Relaxed point defects in MgB2C2 (Pmmn)

Each is one defect in a periodic cell, named by the atoms that it adds and removes. Nearby atoms may have rearranged, and its site needn't be the most stable one. Unless it was free, the lattice is the bulk crystal's, which may come from another functional.

One interstitial C atom (B32C33Mg16, charge +2), loosely relaxed in r2SCAN:
81
Lattice="0 0 9.4814 -5.4713 -7.653 4.7407 5.4713 -7.653 4.7407" pbc="T T T"
B 0.625 -1.903 2.011
C -0.712 -1.938 2.839
Mg -1.745 -3.944 3.498
C -3.44 -5.765 4.342
C -0.71 -5.792 4.297
C 2.032 -5.723 4.343
B -0.617 -2.009 4.399
B -2.051 -5.832 5.133
B 0.617 -5.748 5.089
B 3.419 -5.674 5.142
C 0.709 -1.976 5.161
Mg -3.681 -7.66 5.914
Mg 1.796 -3.875 5.91
Mg 1.665 -7.627 5.965
B -2.032 -9.569 6.691
B 3.429 -9.607 6.734
C -2.072 -5.938 6.712
C 0.674 -5.745 6.668
C 3.402 -5.679 6.718
B 0.645 -1.966 6.706
B 0.657 -9.572 6.761
C -3.422 -9.564 7.476
C -0.687 -9.58 7.527
C 2.061 -9.566 7.533
B -0.66 -5.856 7.45
B -3.456 -5.843 7.502
B 2.015 -5.718 7.507
C -0.779 -1.925 7.467
Mg -1.793 -11.454 8.264
Mg -1.8 -7.712 8.279
Mg 3.758 -7.596 8.279
Mg -1.801 -4.055 8.352
C -0.711 -13.334 9.039
C -0.711 -5.83 9.039
B -3.424 -9.59 9.061
B -0.639 -9.599 9.101
B 2.02 -9.645 9.115
C -3.436 -5.781 9.085
C 2.026 -5.702 9.087
B -0.682 -1.943 9.128
B 0.61 -13.435 9.824
B 0.61 -5.688 9.825
C -2.046 -9.589 9.852
C 0.699 -9.643 9.906
B -2.054 -5.831 9.883
B 3.413 -5.651 9.876
C 0.665 -1.894 9.889
C 3.434 -9.732 9.969
Mg 1.745 -11.65 10.642
Mg 1.597 -7.536 10.637
Mg -3.729 -7.657 10.66
Mg 1.794 -3.807 10.66
C 0.672 -13.447 11.407
B -2.035 -9.577 11.428
B 3.484 -8.78 11.365
C 0.674 -5.675 11.41
C 3.397 -10.263 11.488
B 0.651 -9.611 11.458
C -2.068 -5.823 11.458
C 3.4 -5.522 11.452
B -0.657 -13.371 12.198
C -3.44 -9.572 12.222
C 2.128 -9.547 12.191
B -3.461 -5.78 12.242
B -0.653 -5.788 12.198
B 2.022 -5.638 12.237
C -0.671 -9.567 12.267
Mg -1.771 -11.474 13.018
Mg -1.772 -7.673 13.011
Mg 3.64 -7.439 13.135
C -0.714 -13.373 13.781
B -3.443 -9.559 13.804
B -0.629 -9.565 13.847
B 2.069 -9.577 13.837
B 0.616 -13.41 14.568
C 3.422 -9.653 14.623
C -2.051 -9.573 14.588
C 0.718 -9.562 14.637
Mg 1.693 -11.524 15.397
C 0.672 -13.409 16.146
B -0.662 -13.301 16.93

One interstitial C atom (B32C33Mg16, charge -2), loosely relaxed in r2SCAN:
81
Lattice="0 0 9.4814 -5.4713 -7.653 4.7407 5.4713 -7.653 4.7407" pbc="T T T"
B 0.61 -1.908 2.029
C -0.73 -1.936 2.843
Mg -1.871 -3.871 3.563
C -3.451 -5.745 4.335
C -0.721 -5.74 4.271
C 2.021 -5.694 4.301
B -0.73 -1.997 4.425
B -2.058 -5.765 5.126
B 0.626 -5.736 5.057
B 3.401 -5.688 5.094
C 0.64 -1.875 5.202
Mg -3.576 -7.642 5.845
Mg 1.777 -3.832 5.892
Mg 1.895 -7.609 6.11
C 0.673 -5.716 6.636
B -2.071 -9.566 6.75
C -2.071 -5.807 6.684
C 3.367 -5.571 6.664
B 0.613 -9.545 6.787
B 3.399 -9.535 6.766
B 0.598 -1.913 6.79
B -0.67 -5.753 7.421
C 2.013 -9.674 7.529
C -3.462 -9.564 7.535
B -3.458 -5.808 7.54
B 2.01 -5.628 7.479
C -0.733 -9.595 7.581
C -0.734 -1.914 7.586
Mg -1.789 -11.534 8.258
Mg -5.253 -7.662 8.346
Mg -1.715 -7.678 8.333
Mg -1.741 -3.814 8.385
C -0.724 -13.414 9.01
C -0.725 -5.741 8.989
C -3.47 -5.024 9.02
B 2.009 -9.686 9.113
B -3.467 -9.597 9.118
C -3.438 -6.546 9.054
C 2.016 -5.599 9.055
B -0.679 -9.636 9.164
B -0.678 -1.834 9.162
B 0.604 -13.453 9.82
B -2.129 -5.781 9.821
B 0.596 -5.703 9.787
B 3.41 -5.742 9.815
C 3.363 -9.788 9.923
C -2.094 -9.664 9.903
C 0.666 -9.607 9.945
C 0.668 -1.883 9.936
Mg 1.831 -7.635 10.497
Mg 1.689 -3.834 10.641
Mg 1.774 -11.546 10.769
Mg -3.699 -7.666 10.85
C 0.632 -13.562 11.395
C -2.101 -5.763 11.442
C 3.393 -5.793 11.412
C 0.661 -5.739 11.373
B -2.067 -9.588 11.483
B 3.389 -9.612 11.492
B 0.624 -9.531 11.524
B -0.736 -13.373 12.161
B -3.471 -5.727 12.245
B -0.68 -5.728 12.162
B 2.004 -5.744 12.195
C -3.457 -9.553 12.266
C -0.723 -9.56 12.316
C 2.016 -9.458 12.277
Mg -1.804 -11.481 13.046
Mg -1.685 -7.622 13.014
Mg 3.609 -7.629 13.007
C -0.73 -13.373 13.735
B -3.464 -9.555 13.846
B -0.669 -9.531 13.901
B 2.001 -9.433 13.865
B 0.669 -13.347 14.521
C -2.084 -9.555 14.643
C 0.66 -9.453 14.695
C 3.384 -9.42 14.659
Mg 1.662 -11.403 15.44
C 0.679 -13.369 16.137
B -0.652 -13.422 16.903

One interstitial C atom (B32C33Mg16, charge +1, atomic moments summing to 0.5 μB), loosely relaxed in r2SCAN:
81
Lattice="0 0 9.4814 -5.4713 -7.653 4.7407 5.4713 -7.653 4.7407" pbc="T T T"
B 0.618 -1.904 2.001
C -0.712 -1.952 2.822
Mg -1.757 -3.937 3.515
C -3.431 -5.777 4.348
C -0.701 -5.801 4.301
C 2.042 -5.719 4.344
B -0.631 -2.028 4.386
B -2.043 -5.84 5.137
B 0.628 -5.765 5.091
B 3.428 -5.678 5.143
C 0.702 -1.972 5.155
Mg -3.687 -7.668 5.917
Mg 1.775 -3.873 5.912
Mg 1.719 -7.649 5.955
B -2.042 -9.551 6.69
B 3.429 -9.616 6.724
C -2.066 -5.931 6.718
C 0.684 -5.762 6.672
C 3.41 -5.697 6.721
B 0.63 -1.949 6.705
B 0.644 -9.569 6.758
C -3.429 -9.551 7.473
C -0.698 -9.56 7.528
C 2.055 -9.587 7.528
B -3.45 -5.848 7.505
B -0.652 -5.847 7.456
B 2.025 -5.731 7.51
C -0.783 -1.924 7.464
Mg -1.794 -11.429 8.276
Mg -1.798 -7.699 8.285
Mg 3.748 -7.636 8.348
Mg -1.819 -4.031 8.336
C -0.704 -13.323 9.039
C -0.704 -5.809 9.041
B 2.022 -9.672 9.103
B -3.435 -9.579 9.06
B -0.637 -9.577 9.106
C -3.429 -5.782 9.088
C 2.038 -5.695 9.092
B -0.696 -1.938 9.111
B 0.618 -13.436 9.827
C -2.053 -9.569 9.85
B 0.623 -5.684 9.829
C 3.436 -9.785 9.926
C 0.696 -9.645 9.908
B -2.045 -5.817 9.884
B 3.419 -5.632 9.885
C 0.655 -1.888 9.879
Mg 1.762 -11.636 10.656
Mg -3.725 -7.654 10.655
Mg 1.581 -7.564 10.681
Mg 1.806 -3.793 10.658
B 3.461 -8.769 11.33
C 0.679 -13.458 11.409
B -2.042 -9.57 11.427
C 0.682 -5.67 11.413
C 3.395 -10.267 11.471
B 0.646 -9.649 11.47
C -2.061 -5.82 11.462
C 3.41 -5.465 11.458
B -0.653 -13.394 12.204
C -3.448 -9.561 12.217
C 2.081 -9.636 12.216
B -3.452 -5.777 12.246
B -0.647 -5.786 12.204
B 2.031 -5.615 12.237
C -0.685 -9.575 12.272
Mg -1.759 -11.481 13.009
Mg -1.776 -7.674 13.017
Mg 3.646 -7.421 13.063
C -0.709 -13.379 13.786
B -3.455 -9.551 13.8
B 2.054 -9.61 13.822
B -0.638 -9.567 13.853
B 0.624 -13.403 14.571
C 3.414 -9.669 14.622
C -2.063 -9.561 14.585
C 0.706 -9.566 14.642
Mg 1.72 -11.505 15.407
C 0.682 -13.389 16.148
B -0.653 -13.261 16.933

One interstitial C atom (B32C33Mg16, charge -1, atomic moments summing to 0.5 μB), loosely relaxed in r2SCAN:
81
Lattice="0 0 9.4814 -5.4713 -7.653 4.7407 5.4713 -7.653 4.7407" pbc="T T T"
B 0.605 -1.915 2.022
C -0.732 -1.942 2.841
Mg -1.872 -3.857 3.569
C -3.449 -5.76 4.335
C -0.717 -5.739 4.277
C 2.024 -5.698 4.311
B -0.731 -1.996 4.422
B -2.056 -5.77 5.125
B 0.626 -5.737 5.065
B 3.403 -5.686 5.103
C 0.639 -1.867 5.195
Mg -3.601 -7.664 5.82
Mg 1.772 -3.825 5.894
Mg 1.899 -7.619 6.121
C 0.677 -5.72 6.648
B -2.072 -9.57 6.741
C -2.061 -5.805 6.685
C 3.374 -5.564 6.675
B 0.61 -9.54 6.784
B 3.398 -9.541 6.762
B 0.593 -1.918 6.783
B -0.669 -5.753 7.419
C 2.011 -9.676 7.526
C -3.464 -9.559 7.527
B -3.442 -5.818 7.524
B 2.015 -5.63 7.49
C -0.734 -9.591 7.575
C -0.735 -1.916 7.58
Mg -1.788 -11.521 8.274
Mg -5.265 -7.68 8.334
Mg -1.742 -7.705 8.302
Mg -1.772 -3.778 8.357
C -0.722 -13.413 9.018
C -0.728 -5.735 9.002
C -3.471 -5.031 9.022
B 2.004 -9.688 9.107
B -3.467 -9.588 9.111
C -3.435 -6.518 9.056
C 2.021 -5.6 9.065
B -0.68 -9.627 9.157
B -0.679 -1.84 9.156
B 0.605 -13.461 9.824
B -2.086 -5.783 9.844
B 0.608 -5.696 9.802
B 3.415 -5.727 9.825
C 3.358 -9.79 9.919
C -2.095 -9.656 9.898
C 0.662 -9.599 9.941
C 0.665 -1.897 9.93
Mg 1.857 -7.652 10.481
Mg 1.717 -3.82 10.64
Mg 1.745 -11.532 10.741
Mg -3.718 -7.687 10.851
C 0.64 -13.569 11.401
C -2.094 -5.752 11.44
C 3.395 -5.775 11.417
C 0.664 -5.738 11.378
B -2.067 -9.586 11.478
B 3.388 -9.608 11.485
B 0.621 -9.523 11.52
B -0.727 -13.371 12.17
B -3.47 -5.73 12.247
B -0.675 -5.729 12.17
B 2.009 -5.741 12.207
C -3.46 -9.557 12.258
C -0.724 -9.561 12.313
C 2.015 -9.455 12.273
Mg -1.805 -11.472 13.042
Mg -1.682 -7.636 13.023
Mg 3.604 -7.637 13.019
C -0.717 -13.37 13.748
B -3.468 -9.564 13.837
B -0.669 -9.535 13.898
B 2.001 -9.429 13.862
B 0.66 -13.354 14.551
C -2.088 -9.562 14.636
C 0.66 -9.452 14.692
C 3.385 -9.424 14.657
Mg 1.651 -11.385 15.448
C 0.681 -13.376 16.151
B -0.658 -13.422 16.914

One interstitial B atom (B33C32Mg16, charge +3), loosely relaxed in r2SCAN:
81
Lattice="0 0 9.4814 -5.4713 -7.653 4.7407 5.4713 -7.653 4.7407" pbc="T T T"
B 0.704 -1.875 2.104
C -0.646 -1.969 2.893
Mg -1.797 -3.923 3.366
C -0.707 -5.769 4.242
C -3.411 -5.957 4.294
C 2.042 -5.671 4.297
B -0.538 -2.109 4.445
B -2.058 -5.697 5.015
B 0.633 -5.67 5.035
B 3.426 -5.632 5.077
C 0.763 -1.957 5.248
Mg -3.775 -7.638 5.929
Mg 1.715 -7.566 5.884
B -2.008 -3.824 5.929
Mg 1.828 -3.832 5.937
C 0.685 -5.669 6.621
C -2.062 -5.143 6.631
C 3.421 -5.649 6.67
B 3.487 -9.606 6.776
B -1.972 -9.482 6.759
B 0.72 -9.54 6.831
B 0.716 -1.953 6.838
B -3.48 -5.472 7.442
B -0.621 -5.525 7.418
B 2.028 -5.73 7.467
C 2.119 -9.725 7.59
C -3.353 -9.501 7.568
C -0.627 -9.527 7.595
C -0.625 -1.891 7.627
Mg -1.87 -11.438 8.124
Mg 3.854 -7.654 8.198
Mg -1.574 -7.677 8.419
Mg -1.809 -3.705 8.499
C -0.674 -13.22 9
C 2.036 -5.817 9.039
C -0.719 -5.679 8.973
C -3.434 -5.607 9.014
B -3.361 -9.584 9.144
B 2.065 -9.845 9.165
B -0.558 -9.604 9.157
B -0.573 -1.815 9.207
B 0.687 -13.385 9.769
B 0.622 -5.8 9.768
B 3.419 -5.814 9.841
B -2.066 -5.698 9.82
C -1.969 -9.708 9.933
C 3.5 -10.16 9.974
C 0.775 -9.627 9.989
C 0.753 -1.886 9.999
Mg 1.565 -3.861 10.65
Mg -0.314 -11.478 10.67
Mg -3.77 -7.671 10.659
Mg 1.696 -7.655 10.691
C 0.701 -13.35 11.359
C -2.065 -5.836 11.393
C 0.675 -5.799 11.357
C 3.412 -5.734 11.418
B -1.966 -9.68 11.524
B 0.768 -9.608 11.579
B 3.501 -9.611 11.588
B -0.658 -5.847 12.141
B -0.642 -13.374 12.177
B -3.44 -5.875 12.196
B 2.024 -5.734 12.198
C -0.599 -9.768 12.347
C -3.349 -9.598 12.311
C 2.139 -9.37 12.313
Mg 3.721 -7.604 13.019
Mg -1.808 -7.726 13.073
Mg -1.834 -11.501 13.232
C -0.705 -13.424 13.745
B -3.37 -9.571 13.899
B -0.563 -9.601 13.934
B 2.113 -9.43 13.898
B 0.632 -13.404 14.515
C -1.981 -9.536 14.665
C 0.764 -9.498 14.724
C 3.486 -9.446 14.693
Mg 1.595 -11.492 15.424
C 0.687 -13.447 16.102
B -0.641 -13.341 16.888

One interstitial B atom (B33C32Mg16, charge +2, atomic moments summing to 0.5 μB), loosely relaxed in r2SCAN:
81
Lattice="0 0 9.4814 -5.4713 -7.653 4.7407 5.4713 -7.653 4.7407" pbc="T T T"
B 0.692 -1.866 2.083
C -0.655 -1.952 2.871
Mg -1.807 -3.921 3.409
C -3.401 -5.924 4.307
C -0.687 -5.772 4.26
C 2.052 -5.674 4.307
B -0.557 -2.11 4.422
B -2.044 -5.66 5.044
B 0.645 -5.682 5.045
B 3.436 -5.645 5.087
C 0.748 -1.958 5.231
Mg -3.763 -7.626 5.914
Mg 1.727 -7.581 5.881
B -2.02 -3.824 5.931
Mg 1.809 -3.833 5.932
C 0.693 -5.676 6.635
C 3.431 -5.658 6.68
C -2.047 -5.137 6.672
B 3.478 -9.599 6.759
B -1.986 -9.489 6.751
B 0.706 -9.523 6.816
B 0.705 -1.951 6.82
B -0.614 -5.527 7.439
B 2.035 -5.729 7.477
B -3.461 -5.494 7.462
C 2.109 -9.646 7.577
C -3.366 -9.515 7.556
C -0.64 -9.527 7.585
C -0.633 -1.889 7.604
Mg -1.867 -11.444 8.128
Mg 3.813 -7.665 8.216
Mg -1.604 -7.666 8.404
Mg -1.809 -3.717 8.456
C -0.666 -13.231 9.013
C -3.421 -5.663 9.028
C -0.704 -5.699 8.992
B 2.062 -9.815 9.144
B -3.376 -9.587 9.134
B -0.57 -9.598 9.149
C 2.048 -5.796 9.052
B -0.588 -1.837 9.183
B 0.7 -13.372 9.782
B 0.636 -5.799 9.787
B -2.049 -5.707 9.837
C 3.491 -10.171 9.932
C -1.981 -9.697 9.924
B 3.43 -5.809 9.853
C 0.766 -9.631 9.976
C 0.741 -1.877 9.978
Mg -0.304 -11.476 10.677
Mg -3.756 -7.676 10.678
Mg 1.708 -7.671 10.706
Mg 1.561 -3.846 10.661
C 0.712 -13.342 11.373
C -2.053 -5.801 11.409
C 0.69 -5.793 11.374
C 3.427 -5.744 11.43
B -1.981 -9.669 11.517
B 0.756 -9.606 11.569
B 3.489 -9.647 11.558
B -0.633 -13.386 12.189
B -3.429 -5.852 12.213
B -0.646 -5.826 12.163
B 2.038 -5.733 12.207
C -0.615 -9.75 12.334
C -3.363 -9.601 12.301
C 2.121 -9.393 12.3
Mg 3.723 -7.624 12.995
Mg -1.792 -7.703 13.094
Mg -1.842 -11.504 13.223
C -0.696 -13.43 13.757
B -3.38 -9.564 13.886
B -0.576 -9.603 13.92
B 2.098 -9.456 13.878
B 0.644 -13.42 14.529
C -1.99 -9.536 14.657
C 0.75 -9.511 14.711
C 3.473 -9.493 14.673
Mg 1.644 -11.487 15.421
C 0.698 -13.439 16.115
B -0.63 -13.347 16.904

C in place of one Mg atom (B32C33Mg15, charge +2), loosely relaxed in r2SCAN:
80
Lattice="0 0 9.4814 -5.4713 -7.653 4.7407 5.4713 -7.653 4.7407" pbc="T T T"
B 0.72 -1.811 2.226
C -0.646 -1.936 2.885
Mg -1.784 -3.831 3.479
C -0.716 -5.767 4.238
C 2.046 -5.784 4.282
C -3.417 -5.544 4.27
B -0.595 -1.984 4.474
B 0.626 -5.771 5.026
B 3.425 -5.793 5.06
B -2.056 -5.688 5.064
C 0.738 -1.921 5.263
Mg 1.797 -7.652 5.935
C -4.742 -7.64 5.915
Mg 1.683 -3.832 5.927
C 3.418 -5.82 6.64
C 0.675 -5.715 6.604
C -2.092 -5.629 6.644
B -1.999 -9.614 6.783
B 0.686 -9.551 6.823
B 3.478 -9.512 6.78
B 0.696 -1.782 6.832
B -3.384 -5.972 7.43
B 2.023 -5.727 7.441
B -0.674 -5.639 7.398
C -3.361 -9.729 7.581
C -0.661 -9.55 7.608
C 2.101 -9.507 7.565
C -0.637 -1.774 7.637
Mg -1.755 -7.642 8.181
Mg -1.738 -11.455 8.375
Mg 3.645 -7.784 8.432
Mg -1.656 -3.695 8.362
C -0.699 -13.404 8.951
C -3.429 -5.954 8.992
C 2.042 -5.687 9.017
C -0.71 -5.648 8.969
B -3.392 -9.641 9.164
B -0.612 -9.553 9.198
B 2.079 -9.567 9.153
B -0.66 -1.635 9.177
B 0.672 -13.493 9.608
B 3.414 -5.757 9.797
B -2.051 -5.73 9.791
B 0.628 -5.631 9.769
C -2.015 -9.592 9.949
C 3.466 -9.629 9.945
C 0.735 -9.594 9.982
C 0.739 -1.201 10.039
Mg 1.969 -11.459 10.617
Mg 1.541 -7.618 10.63
Mg -3.562 -7.646 10.673
Mg 1.957 -3.838 10.731
C 0.692 -14.1 11.3
C 0.673 -5.681 11.349
C -2.076 -5.68 11.379
C 3.404 -5.716 11.376
B -1.994 -9.559 11.535
B 3.479 -9.561 11.522
B 0.688 -9.646 11.562
B -0.711 -13.653 12.144
B -0.673 -5.726 12.129
B -3.454 -5.66 12.169
B 2.021 -5.739 12.178
C 2.103 -9.621 12.307
C -3.38 -9.384 12.342
C -0.656 -9.632 12.356
Mg 3.582 -7.563 12.908
Mg -1.711 -11.575 12.98
Mg -1.701 -7.692 13.165
C -0.693 -13.526 13.689
B -0.612 -9.68 13.927
B 2.079 -9.579 13.885
B -3.334 -9.343 13.902
B 0.636 -13.547 14.494
C -2.04 -9.688 14.684
C 0.729 -9.613 14.725
C 3.467 -9.463 14.686
Mg 1.673 -11.529 15.35
C 0.683 -13.4 16.062
B -0.658 -13.361 16.846

C in place of one Mg atom (B32C33Mg15, charge -2, atomic moments summing to 1 μB), loosely relaxed in r2SCAN:
80
Lattice="0 0 9.4814 -5.4713 -7.653 4.7407 5.4713 -7.653 4.7407" pbc="T T T"
B 0.683 -1.868 1.987
C -0.676 -1.895 2.788
Mg -1.763 -3.842 3.533
C -0.689 -5.744 4.322
C 2.065 -5.786 4.373
C -3.389 -5.515 4.356
B -0.631 -1.9 4.367
B 0.648 -5.757 5.111
B 3.453 -5.701 5.153
B -2.028 -5.608 5.165
C 0.707 -1.905 5.166
Mg 1.763 -7.648 5.908
Mg 1.755 -3.83 5.947
B -2.033 -9.623 6.702
B 3.441 -9.545 6.717
C 0.712 -5.745 6.69
C 3.438 -5.684 6.737
C -2.029 -5.569 6.742
B 0.654 -1.873 6.735
B 0.646 -9.537 6.75
C -3.395 -9.683 7.488
C -0.694 -9.516 7.541
C 2.056 -9.527 7.496
B 2.053 -5.76 7.525
B -0.633 -5.724 7.479
B -3.435 -5.635 7.499
C -0.68 -1.873 7.526
Mg -1.958 -7.61 8.073
Mg 3.771 -7.612 8.272
Mg -1.629 -3.827 8.345
Mg -1.706 -11.413 8.359
C -0.666 -13.31 9.065
B -3.42 -9.59 9.067
B -0.64 -9.462 9.123
B 2.042 -9.513 9.079
C -0.683 -5.811 9.054
C 2.068 -5.833 9.109
C -3.408 -5.749 9.092
B -0.638 -1.907 9.12
C 0.649 -2.622 9.845
B 0.686 -13.275 9.869
C -2.046 -9.516 9.873
C 0.703 -9.49 9.911
C 3.429 -9.518 9.862
B 0.646 -5.854 9.853
B -2.018 -5.783 9.881
B 3.454 -5.775 9.888
C 0.708 -1.199 9.924
Mg 1.83 -11.397 10.686
Mg 1.856 -7.68 10.689
Mg -3.619 -7.623 10.671
Mg 1.862 -4.028 10.778
C 0.711 -13.191 11.431
C 0.709 -5.875 11.439
B -2.03 -9.513 11.467
B 0.639 -9.512 11.492
B 3.447 -9.521 11.456
C -2.039 -5.776 11.471
C 3.435 -5.761 11.482
B -0.606 -13.31 12.209
C -3.421 -9.533 12.245
C 2.056 -9.533 12.23
B -0.638 -5.827 12.226
C -0.694 -9.516 12.291
B 2.048 -5.831 12.279
B -3.419 -5.661 12.266
Mg -1.748 -11.458 13.056
Mg 3.9 -7.613 13.133
Mg -2.003 -7.628 13.313
C -0.679 -13.382 13.797
B -3.44 -9.584 13.84
B 2.048 -9.546 13.813
B -0.643 -9.565 13.864
B 0.653 -13.395 14.586
C -2.041 -9.676 14.609
C 3.417 -9.553 14.617
C 0.705 -9.556 14.654
Mg 1.756 -11.463 15.374
C 0.71 -13.355 16.164
B -0.624 -13.342 16.963

C in place of one Mg atom (B32C33Mg15, charge -4), loosely relaxed in r2SCAN:
80
Lattice="0 0 9.4814 -5.4713 -7.653 4.7407 5.4713 -7.653 4.7407" pbc="T T T"
B 0.715 -1.221 1.868
C -0.661 -1.796 2.749
Mg -1.836 -3.796 3.64
C -0.634 -5.679 4.324
C 2.115 -5.682 4.349
B -0.625 -1.845 4.339
C -3.331 -5.752 4.358
B 3.509 -5.758 5.13
B 0.704 -5.694 5.106
C 0.712 -1.894 5.133
B -1.979 -5.7 5.163
Mg 1.765 -7.677 5.884
Mg 1.864 -3.806 5.909
C -4.755 -7.273 6.188
B 0.653 -9.619 6.72
B -2.043 -9.538 6.656
B 3.453 -9.545 6.686
C 0.76 -5.75 6.678
C 3.482 -5.787 6.727
C -1.977 -5.693 6.74
B 0.651 -1.964 6.709
C -0.688 -9.608 7.503
C 2.063 -9.636 7.473
C -3.382 -9.397 7.459
B 2.103 -5.808 7.505
B -3.345 -5.723 7.529
B -0.581 -5.732 7.474
C -0.686 -1.996 7.491
Mg -1.881 -7.659 8.098
Mg -1.764 -11.518 8.164
Mg -1.79 -3.853 8.189
Mg 3.709 -7.627 8.262
C -0.636 -13.456 9.048
B -3.414 -9.528 9.028
B -0.645 -9.571 9.086
B 2.046 -9.596 9.065
C 2.115 -5.903 9.097
C -3.351 -5.687 9.108
C -0.623 -5.732 9.055
B -0.609 -1.991 9.09
B 0.726 -13.798 9.841
C -2.028 -9.573 9.841
C 3.436 -9.519 9.832
B 0.731 -5.75 9.841
C 0.705 -1.893 9.826
C 0.7 -9.599 9.883
B 3.481 -5.835 9.905
B -1.953 -5.719 9.884
Mg 1.414 -11.675 10.496
Mg -3.656 -7.692 10.668
Mg 1.817 -7.692 10.67
Mg 0.786 -3.454 11.286
B -2.015 -9.589 11.434
B 3.444 -9.6 11.411
C 0.754 -5.716 11.427
C 0.753 -13.497 11.521
B 0.655 -9.601 11.468
C 3.476 -5.877 11.479
C -1.983 -5.712 11.468
C -3.41 -9.651 12.211
C 2.062 -9.632 12.203
B 2.107 -5.762 12.242
B -0.592 -5.706 12.227
B -0.613 -13.391 12.253
C -0.682 -9.58 12.254
B -3.36 -5.743 12.262
Mg 3.882 -7.716 13.047
Mg -1.909 -11.489 13.218
Mg -1.891 -7.636 13.25
C -0.657 -13.392 13.822
B -3.433 -9.597 13.811
B -0.64 -9.579 13.83
B 2.054 -9.598 13.792
B 0.704 -13.392 14.595
C -2.029 -9.558 14.565
C 0.711 -9.583 14.622
C 3.429 -9.571 14.58
Mg 1.839 -11.492 15.398
C 0.76 -13.434 16.162
B -0.583 -13.455 16.962

C in place of one Mg atom (B32C33Mg15, charge +1, atomic moments summing to 0.5 μB), loosely relaxed in r2SCAN:
80
Lattice="0 0 9.4814 -5.4713 -7.653 4.7407 5.4713 -7.653 4.7407" pbc="T T T"
B 0.726 -1.762 2.177
C -0.642 -1.912 2.866
Mg -1.775 -3.825 3.489
C -0.711 -5.76 4.247
C 2.037 -5.799 4.292
C -3.415 -5.597 4.279
B -0.59 -1.963 4.451
B 0.627 -5.775 5.038
B 3.425 -5.795 5.072
B -2.058 -5.7 5.074
C 0.744 -1.918 5.244
Mg 1.796 -7.653 5.933
C -4.738 -7.627 5.908
Mg 1.695 -3.839 5.904
C 0.674 -5.715 6.62
C 3.419 -5.825 6.655
C -2.096 -5.647 6.656
B -1.996 -9.603 6.77
B 0.692 -9.553 6.812
B 3.486 -9.51 6.77
B 0.697 -1.809 6.815
B -3.396 -5.967 7.448
B -0.676 -5.645 7.41
B 2.023 -5.73 7.453
C -3.354 -9.671 7.569
C -0.649 -9.552 7.597
C 2.101 -9.514 7.554
C -0.635 -1.804 7.617
Mg -1.771 -7.654 8.168
Mg -1.713 -11.457 8.361
Mg 3.644 -7.77 8.42
Mg -1.669 -3.7 8.354
C -0.703 -13.415 8.973
C -3.434 -5.917 9.007
C -0.711 -5.656 8.982
C 2.04 -5.69 9.031
B -3.384 -9.624 9.149
B 2.085 -9.57 9.141
B -0.605 -9.553 9.184
B -0.643 -1.633 9.159
B 0.67 -13.53 9.668
B -2.052 -5.728 9.804
B 3.413 -5.746 9.815
B 0.629 -5.641 9.781
C -2.006 -9.597 9.937
C 3.47 -9.617 9.932
C 0.738 -9.593 9.971
C 0.743 -1.194 9.998
Mg 1.914 -11.503 10.592
Mg 1.568 -7.623 10.635
Mg -3.575 -7.649 10.67
Mg 1.903 -3.796 10.761
C 0.685 -14.077 11.325
C -2.073 -5.691 11.39
C 0.674 -5.689 11.36
C 3.405 -5.714 11.394
B -1.99 -9.569 11.521
B 3.482 -9.57 11.508
B 0.691 -9.642 11.55
B -0.671 -5.731 12.142
B -0.7 -13.643 12.163
B -3.45 -5.682 12.185
B 2.022 -5.742 12.189
C -0.652 -9.63 12.345
C 2.103 -9.618 12.293
C -3.379 -9.422 12.325
Mg 3.587 -7.575 12.924
Mg -1.735 -11.563 12.995
Mg -1.721 -7.682 13.169
C -0.7 -13.503 13.709
B -0.611 -9.671 13.916
B 2.086 -9.579 13.875
B -3.346 -9.341 13.884
B 0.632 -13.53 14.51
C -2.039 -9.666 14.671
C 0.735 -9.616 14.709
C 3.476 -9.451 14.672
Mg 1.677 -11.531 15.369
C 0.682 -13.415 16.08
B -0.654 -13.377 16.871

C in place of one Mg atom (B32C33Mg15, charge -1, atomic moments summing to 0.5 μB), loosely relaxed in r2SCAN:
80
Lattice="0 0 9.4814 -5.4713 -7.653 4.7407 5.4713 -7.653 4.7407" pbc="T T T"
B 0.765 -1.839 2.07
C -0.62 -1.854 2.804
Mg -1.773 -3.81 3.546
C -0.74 -5.734 4.31
C -3.44 -5.522 4.339
C 2.014 -5.791 4.355
B -0.576 -1.891 4.385
B 0.598 -5.756 5.097
B 3.406 -5.765 5.136
B -2.081 -5.601 5.149
C 0.759 -1.903 5.192
C -4.26 -8.583 5.423
Mg 1.747 -7.616 5.93
Mg 1.746 -3.866 5.93
B -1.961 -9.69 6.726
B 3.506 -9.537 6.716
C 0.662 -5.736 6.676
C 3.389 -5.734 6.722
C -2.083 -5.585 6.722
B 0.712 -9.552 6.763
B 0.707 -1.887 6.762
C -3.323 -9.734 7.534
C -0.636 -9.568 7.55
C 2.122 -9.502 7.506
B -3.489 -5.66 7.479
B -0.681 -5.7 7.463
B 2.003 -5.743 7.514
C -0.647 -1.928 7.543
Mg -1.941 -7.623 8.068
Mg 3.757 -7.633 8.28
Mg -1.843 -3.867 8.251
Mg -1.697 -11.472 8.369
C -0.713 -13.419 9.05
C -0.731 -5.75 9.038
B -3.357 -9.61 9.107
B -0.592 -9.489 9.134
B 2.094 -9.494 9.093
C 2.015 -5.754 9.096
C -3.456 -5.742 9.075
B -0.658 -2.011 9.079
B 0.596 -5.766 9.84
B 0.638 -13.338 9.853
C -1.988 -9.545 9.896
C 0.747 -9.471 9.924
C 3.478 -9.531 9.866
B -2.065 -5.752 9.864
B 3.402 -5.769 9.873
C 0.703 -2.204 9.877
Mg 1.748 -11.434 10.63
Mg 1.789 -7.606 10.65
Mg -3.61 -7.606 10.669
Mg 1.809 -3.939 10.739
C 0.656 -13.229 11.416
B 3.483 -9.552 11.446
C 0.654 -5.791 11.424
B -1.976 -9.518 11.479
B 0.689 -9.499 11.506
C 3.385 -5.794 11.465
C -2.09 -5.732 11.453
B -0.656 -13.352 12.195
C 2.108 -9.544 12.242
B -0.695 -5.789 12.213
C -3.366 -9.523 12.26
C -0.644 -9.521 12.305
B 1.997 -5.798 12.258
B -3.468 -5.661 12.254
Mg -1.722 -11.488 13.043
Mg 3.727 -7.666 13.048
Mg -2.074 -7.611 13.381
C -0.727 -13.407 13.785
B -3.328 -9.609 13.835
B 2.087 -9.561 13.828
B -0.581 -9.599 13.865
B 0.604 -13.414 14.573
C -1.967 -9.778 14.624
C 3.472 -9.593 14.612
C 0.756 -9.564 14.668
Mg 1.746 -11.513 15.384
C 0.661 -13.387 16.151
B -0.672 -13.416 16.946
